Relaxed surfaces of Nb3C2 (Fddd)

Miller indices refer to the conventional cell with roughly a = 6.3 Å, b = 8.9 Å, c = 18.9 Å. A slab's termination, or an adsorbate's site, needn't be the most stable one. Unless it was free, the lattice is the bulk crystal's, which may come from another functional.

A (010) slab (16 C and 24 Nb atoms), relaxed in RPBE:
40
Lattice="6.2817 0 0 -3.1409 9.4841 0 0 0 21.6255" pbc="T T F"
C 2.343 0.809 7.35
C 2.368 3.933 7.35
C -0.783 7.092 7.366
C 2.354 7.135 7.366
Nb 3.831 2.338 7.554
Nb 0.88 2.405 7.554
Nb 0.845 5.623 7.601
Nb 3.859 5.599 7.585
Nb -2.288 8.628 7.585
Nb 0.725 8.604 7.601
Nb 2.336 0.809 9.66
C 0.787 2.353 9.675
C 3.925 2.389 9.675
Nb 2.376 3.933 9.66
C 3.926 5.551 9.707
Nb -0.809 7.117 9.733
Nb 2.379 7.11 9.733
C -2.356 8.675 9.707
Nb 5.498 0.812 9.758
Nb -0.786 3.93 9.758
C 5.497 0.809 11.919
Nb 0.762 2.375 11.893
Nb 3.95 2.368 11.893
C -0.785 3.933 11.919
Nb 3.927 5.554 11.867
Nb -2.357 8.672 11.867
Nb 0.765 5.551 11.965
C -0.784 7.095 11.951
C 2.354 7.131 11.951
Nb 0.805 8.675 11.965
Nb 2.416 0.88 14.024
Nb 5.429 0.857 14.04
Nb -0.718 3.885 14.04
Nb 2.296 3.862 14.024
Nb -0.69 7.147 14.072
Nb 2.261 7.08 14.072
C 0.787 2.35 14.26
C 3.924 2.392 14.26
C 0.773 5.551 14.276
C 0.797 8.675 14.276

A (010) slab with O added as an adsorbate (16 C, 24 Nb and 1 O atoms), relaxed in RPBE with the first 20 atoms held:
41
Lattice="6.2817 0 0 -3.1409 9.4841 0 0 0 21.6255" pbc="T T F"
C 2.343 0.809 6.1
C 2.368 3.933 6.1
C -0.783 7.092 6.116
C 2.354 7.135 6.116
Nb 3.831 2.338 6.304
Nb 0.88 2.405 6.304
Nb 3.859 5.599 6.335
Nb -2.288 8.628 6.335
Nb 0.845 5.623 6.351
Nb 0.725 8.604 6.351
Nb 2.336 0.809 8.41
C 0.787 2.353 8.425
C 3.925 2.389 8.425
Nb 2.376 3.933 8.41
Nb 5.498 0.812 8.508
Nb -0.786 3.93 8.508
C 3.926 5.551 8.457
Nb -0.809 7.117 8.483
Nb 2.379 7.11 8.483
C -2.356 8.675 8.457
Nb 0.758 2.382 10.634
Nb 3.953 2.36 10.634
Nb 3.936 5.564 10.609
Nb -2.366 8.662 10.609
C 5.493 0.802 10.66
C -0.781 3.939 10.66
Nb 0.765 5.577 10.732
C -0.788 7.098 10.729
C 2.358 7.128 10.729
Nb 0.805 8.649 10.732
Nb 2.42 0.898 12.709
Nb 2.292 3.844 12.709
Nb 5.419 0.869 12.767
Nb -0.707 3.873 12.767
Nb -0.753 7.144 12.928
Nb 2.324 7.083 12.928
C 0.789 2.339 12.993
C 3.923 2.403 12.993
C 0.77 5.573 12.997
C 0.801 8.653 12.996
O -2.356 7.113 14.079

A (010) slab with O added as an adsorbate (16 C, 24 Nb and 1 O atoms), relaxed in RPBE with the first 20 atoms held:
41
Lattice="6.2817 0 0 -3.1409 9.4841 0 0 0 21.6255" pbc="T T F"
C 2.343 0.809 6.1
C 2.368 3.933 6.1
C -0.783 7.092 6.116
C 2.354 7.135 6.116
Nb 3.831 2.338 6.304
Nb 0.88 2.405 6.304
Nb 3.859 5.599 6.335
Nb -2.288 8.628 6.335
Nb 0.845 5.623 6.351
Nb 0.725 8.604 6.351
Nb 2.336 0.809 8.41
C 0.787 2.353 8.425
C 3.925 2.389 8.425
Nb 2.376 3.933 8.41
Nb 5.498 0.812 8.508
Nb -0.786 3.93 8.508
C 3.926 5.551 8.457
Nb -0.809 7.117 8.483
Nb 2.379 7.11 8.483
C -2.356 8.675 8.457
Nb 0.776 2.375 10.643
Nb 3.95 2.368 10.645
Nb 3.917 5.534 10.61
Nb -2.352 8.67 10.618
C 5.5 0.817 10.669
C -0.78 3.927 10.672
Nb 0.768 5.545 10.725
C -0.79 7.085 10.69
C 2.35 7.137 10.694
Nb 0.787 8.69 10.686
Nb 5.435 0.841 12.775
Nb 2.392 0.866 12.777
Nb -0.718 3.892 12.791
Nb 2.29 3.866 12.794
Nb 2.265 7.129 12.789
Nb -0.69 7.185 12.785
C 0.78 2.379 13.012
C 3.919 2.393 13.006
C 0.779 5.556 13.029
C 0.791 8.692 12.971
O -2.362 8.556 13.086

A (103) slab (32 C and 48 Nb atoms), relaxed in RPBE:
80
Lattice="8.9658 0 0 0 13.3692 0 0 0 21.5674" pbc="T T F"
C 1.124 1.131 7.309
C 5.613 1.134 7.336
C 7.841 3.374 7.315
C 3.359 7.815 7.309
C 7.836 7.819 7.336
C 5.608 10.059 7.315
C 1.151 5.591 7.399
C 3.332 12.276 7.399
Nb 3.342 1.086 7.561
Nb 7.872 1.225 7.562
Nb 1.004 3.314 7.596
Nb 5.722 3.252 7.556
Nb 7.959 5.605 7.563
Nb 3.303 5.684 7.568
Nb 1.141 7.77 7.561
Nb 5.577 7.909 7.562
Nb 7.727 9.936 7.556
Nb 3.478 9.999 7.596
Nb 5.489 12.29 7.563
Nb 1.18 12.369 7.568
Nb 5.587 1.135 9.648
Nb 7.862 7.819 9.648
Nb 1.162 1.116 9.686
C 3.368 1.132 9.674
Nb 3.413 3.38 9.746
C 5.616 3.391 9.674
Nb 7.825 3.405 9.704
Nb 1.121 5.624 9.675
C 3.368 5.606 9.666
Nb 5.62 5.599 9.724
C 7.854 5.597 9.667
C 1.115 7.817 9.674
Nb 3.321 7.8 9.686
Nb 1.07 10.065 9.746
Nb 5.624 10.089 9.704
C 7.833 10.075 9.674
C 1.115 12.291 9.666
Nb 3.362 12.308 9.675
C 5.595 12.282 9.667
Nb 7.829 12.284 9.724
Nb 5.62 3.386 11.843
Nb 3.413 5.605 11.821
Nb 7.829 10.07 11.843
Nb 1.07 12.29 11.821
C 1.115 1.169 11.893
Nb 3.321 1.185 11.882
Nb 7.862 1.166 11.919
Nb 1.121 3.361 11.892
C 3.368 3.379 11.901
C 7.854 3.388 11.9
C 5.616 5.595 11.893
Nb 7.825 5.581 11.863
Nb 1.162 7.87 11.882
C 3.368 7.853 11.893
Nb 5.587 7.851 11.919
Nb 3.362 10.046 11.892
C 1.115 10.064 11.901
C 5.595 10.073 11.9
Nb 5.624 12.265 11.863
C 7.833 12.279 11.893
Nb 5.577 1.076 14.006
Nb 1.141 1.215 14.006
Nb 3.303 3.301 13.999
Nb 7.959 3.38 14.004
Nb 1.004 5.671 13.972
Nb 5.722 5.734 14.011
Nb 7.872 7.761 14.006
Nb 3.342 7.9 14.006
Nb 1.18 9.986 13.999
Nb 5.489 10.064 14.004
Nb 3.478 12.356 13.972
Nb 7.727 12.418 14.011
C 7.836 1.166 14.231
C 1.151 3.394 14.169
C 5.613 7.851 14.231
C 3.332 10.078 14.169
C 3.359 1.17 14.259
C 7.841 5.611 14.252
C 1.124 7.855 14.259
C 5.608 12.296 14.252

A (103) slab with O added as an adsorbate (32 C, 48 Nb and 1 O atoms), relaxed in RPBE with the first 40 atoms held:
81
Lattice="8.9658 0 0 0 13.3692 0 0 0 21.5674" pbc="T T F"
C 1.124 1.131 6.059
C 5.613 1.134 6.086
C 7.841 3.374 6.065
C 1.151 5.591 6.149
C 3.359 7.815 6.059
C 7.836 7.819 6.086
C 5.608 10.059 6.065
C 3.332 12.276 6.149
Nb 3.342 1.086 6.311
Nb 7.872 1.225 6.312
Nb 1.004 3.314 6.346
Nb 5.722 3.252 6.306
Nb 7.959 5.605 6.313
Nb 3.303 5.684 6.318
Nb 1.141 7.77 6.311
Nb 5.577 7.909 6.312
Nb 7.727 9.936 6.306
Nb 3.478 9.999 6.346
Nb 5.489 12.29 6.313
Nb 1.18 12.369 6.318
Nb 1.162 1.116 8.436
C 3.368 1.132 8.424
Nb 5.587 1.135 8.398
C 5.616 3.391 8.424
Nb 1.121 5.624 8.425
C 3.368 5.606 8.416
C 7.854 5.597 8.417
C 1.115 7.817 8.424
Nb 3.321 7.8 8.436
Nb 7.862 7.819 8.398
C 7.833 10.075 8.424
C 1.115 12.291 8.416
Nb 3.362 12.308 8.425
C 5.595 12.282 8.417
Nb 3.413 3.38 8.496
Nb 7.825 3.405 8.454
Nb 5.62 5.599 8.474
Nb 1.07 10.065 8.496
Nb 5.624 10.089 8.454
Nb 7.829 12.284 8.474
C 1.104 1.167 10.643
Nb 3.322 1.174 10.63
Nb 1.122 3.364 10.636
C 3.365 3.373 10.649
Nb 5.612 3.392 10.592
C 7.851 3.395 10.649
Nb 3.408 5.605 10.573
C 5.616 5.598 10.641
Nb 7.827 5.587 10.612
Nb 1.163 7.869 10.632
C 3.371 7.853 10.642
Nb 3.371 10.048 10.625
C 1.116 10.059 10.645
C 5.594 10.074 10.647
Nb 7.819 10.062 10.584
Nb 1.069 12.285 10.58
Nb 5.621 12.266 10.613
C 7.83 12.277 10.645
Nb 7.845 1.176 10.651
Nb 5.587 7.849 10.674
Nb 5.566 1.065 12.731
Nb 1.121 1.179 12.745
Nb 3.274 3.303 12.743
Nb 7.966 3.39 12.746
Nb 1.011 5.676 12.728
Nb 1.226 10.033 12.728
Nb 5.499 10.075 12.746
Nb 3.444 12.364 12.737
Nb 5.723 5.741 12.762
Nb 7.886 7.765 12.754
Nb 3.342 7.89 12.75
Nb 7.76 12.453 12.753
C 1.144 3.398 12.919
C 3.364 10.057 12.888
C 3.367 1.189 13.009
C 7.806 1.199 12.957
C 7.843 5.62 13.003
C 1.129 7.872 13.004
C 5.628 7.86 12.981
O 1.027 12.241 13.008
C 5.61 12.296 12.987
